Relaxed structures from a DFT study of gaseous GeMe2Cl; name: chlorodimethylgermanium

They can include metastable forms and fragments. An ion may have rearranged or come apart. Learned potentials proposed many of the starting structures.

The neutral form of GeMe2Cl (2 C, 1 Cl, 1 Ge and 6 H atoms, doublet), relaxed in ωB97X-D3(BJ):
10
pbc="F F F"
Ge 0.078 -0.719 0.557
C 1.009 -0.598 -1.162
H 0.328 -0.846 -1.977
H 1.368 0.427 -1.287
H 1.86 -1.278 -1.181
C -1.352 0.609 0.724
H -0.925 1.6 0.55
H -1.784 0.577 1.723
H -2.131 0.415 -0.015
Cl 1.551 -0.188 2.068

The cation of GeMe2Cl (2 C, 1 Cl, 1 Ge and 6 H atoms, charge +1, singlet), relaxed in ωB97X-D3(BJ):
10
pbc="F F F"
Ge 0.329 0.026 0.391
C 1.059 -0.684 -1.219
H 0.269 -0.902 -1.937
H 1.746 0.062 -1.632
H 1.633 -1.582 -0.98
C -1.435 0.629 0.786
H -1.384 1.696 1.02
H -1.79 0.102 1.676
H -2.1 0.456 -0.059
Cl 1.673 0.197 1.953

The anion of GeMe2Cl (2 C, 1 Cl, 1 Ge and 6 H atoms, charge -1, singlet), relaxed in ωB97X-D3(BJ):
10
pbc="F F F"
Ge -0.046 -1.022 0.706
C 0.699 -0.705 -1.15
H -0.107 -0.839 -1.885
H 1.099 0.31 -1.247
H 1.493 -1.42 -1.382
C -1.091 0.712 0.782
H -0.477 1.558 0.456
H -1.453 0.909 1.796
H -1.963 0.631 0.118
Cl 1.846 -0.133 1.807
